Relaxed crystal structures

Co4Ga3Al (I4/mmm), relaxed in r2SCAN:
{"group": "I4/mmm", "cell": {"a": 4.062, "c": 11.21}, "sites": [["Ga", "2a", 0, 0, 0], ["Ga", "4e", 0, 0, 0.251], ["Co", "8g", 0, 0.5, 0.1254], ["Al", "2b", 0, 0, 0.5]]}

Co5Al3Ge2 (R-3m), relaxed in r2SCAN:
{"group": "R-3m", "cell": {"a": 4.028, "c": 24.666}, "sites": [["Co", "3a", 0, 0, 0], ["Co", "6c", 0, 0, 0.2004], ["Co", "6c", 0, 0, 0.3964], ["Al", "6c", 0, 0, 0.102], ["Al", "3b", 0, 0, 0.5], ["Ge", "6c", 0, 0, 0.2966]]}

Co5Cu3Al8 (Pm-3m), relaxed in r2SCAN:
{"group": "Pm-3m", "cell": {"a": 5.775}, "sites": [["Co", "1a", 0, 0, 0], ["Co", "1b", 0.5, 0.5, 0.5], ["Co", "3c", 0, 0.5, 0.5], ["Cu", "3d", 0.5, 0, 0], ["Al", "8g", 0.2558, 0.2558, 0.2558]]}

Co5Cu3Al7Si (R3m), relaxed in r2SCAN:
{"group": "R3m", "cell": {"a": 8.123, "c": 9.936}, "sites": [["Co", "3a", 0, 0, 0], ["Co", "3a", 0, 0, 0.488], ["Co", "9b", 0.1628, 0.8372, 0.3225], ["Cu", "9b", 0.8352, 0.1648, 0.1593], ["Si", "3a", 0, 0, 0.2505], ["Al", "3a", 0, 0, 0.7375], ["Al", "9b", 0.1696, 0.8304, 0.0764], ["Al", "9b", 0.8304, 0.1696, 0.9069]]}

Co21Cu6Al23Si4 (P-43m), relaxed in r2SCAN:
{"group": "P-43m", "cell": {"a": 8.559}, "sites": [["Co", "1a", 0, 0, 0], ["Co", "12i", 0.3288, 0.3288, 0.004], ["Co", "4e", 0.3303, 0.3303, 0.3303], ["Co", "4e", 0.6659, 0.6659, 0.6659], ["Cu", "6f", 0.3254, 0, 0], ["Si", "4e", 0.1726, 0.1726, 0.1726], ["Al", "4e", 0.8287, 0.8287, 0.8287], ["Al", "12i", 0.1721, 0.1721, 0.5021], ["Al", "6g", 0.1669, 0.5, 0.5], ["Al", "1b", 0.5, 0.5, 0.5]]}

Co21Cu6Al25Ge2 (R-3m), relaxed in r2SCAN:
{"group": "R-3m", "cell": {"a": 12.182, "c": 14.902}, "sites": [["Co", "3a", 0, 0, 0], ["Co", "18h", 0.1096, 0.8904, 0.2209], ["Co", "18f", 0.3332, 0, 0], ["Co", "6c", 0, 0, 0.3324], ["Co", "18h", 0.223, 0.777, 0.1115], ["Cu", "18h", 0.8891, 0.1109, 0.111], ["Ge", "6c", 0, 0, 0.1705], ["Al", "18h", 0.1145, 0.8855, 0.0559], ["Al", "18h", 0.8903, 0.1097, 0.2835], ["Al", "18g", 0.326, 0, 0.5], ["Al", "18h", 0.1108, 0.8892, 0.3894], ["Al", "3b", 0, 0, 0.5]]}

Co21Cu6Al25Ge2 (Pmmm), relaxed in r2SCAN:
{"group": "Pmmm", "cell": {"a": 8.611, "b": 8.646, "c": 8.533}, "sites": [["Co", "1a", 0, 0, 0], ["Co", "2i", 0.3328, 0, 0], ["Co", "2q", 0, 0, 0.3375], ["Co", "4u", 0, 0.3316, 0.3305], ["Co", "4w", 0.338, 0, 0.3422], ["Co", "8A", 0.3346, 0.33, 0.3327], ["Cu", "2m", 0, 0.3283, 0], ["Cu", "4y", 0.3322, 0.3296, 0], ["Al", "8A", 0.1671, 0.1581, 0.1743], ["Al", "4v", 0.5, 0.1587, 0.1704], ["Al", "4x", 0.167, 0.5, 0.1777], ["Al", "2t", 0.5, 0.5, 0.177], ["Al", "4z", 0.1632, 0.168, 0.5], ["Al", "2l", 0.1661, 0.5, 0.5], ["Al", "1h", 0.5, 0.5, 0.5], ["Ge", "2p", 0.5, 0.1737, 0.5]]}

Co21Cu6Al25Ge2 (Cmmm), relaxed in r2SCAN:
{"group": "Cmmm", "cell": {"a": 12.155, "b": 4.051, "c": 25.743}, "sites": [["Co", "2a", 0, 0, 0], ["Co", "4g", 0.3334, 0, 0], ["Cu", "4k", 0, 0, 0.1145], ["Cu", "8o", 0.3332, 0, 0.1146], ["Co", "4k", 0, 0, 0.2282], ["Co", "8o", 0.3333, 0, 0.2284], ["Co", "4k", 0, 0, 0.3388], ["Co", "8o", 0.3356, 0, 0.3381], ["Co", "4k", 0, 0, 0.4447], ["Co", "8o", 0.3354, 0, 0.4455], ["Al", "4l", 0, 0.5, 0.0536], ["Al", "8o", 0.1667, 0, 0.0536], ["Al", "4l", 0, 0.5, 0.1751], ["Al", "8o", 0.1667, 0, 0.1753], ["Al", "4l", 0, 0.5, 0.2819], ["Al", "8o", 0.1669, 0, 0.283], ["Ge", "4l", 0, 0.5, 0.3916], ["Al", "8o", 0.1701, 0, 0.3918], ["Al", "2c", 0.5, 0, 0.5], ["Al", "4h", 0.1672, 0, 0.5]]}
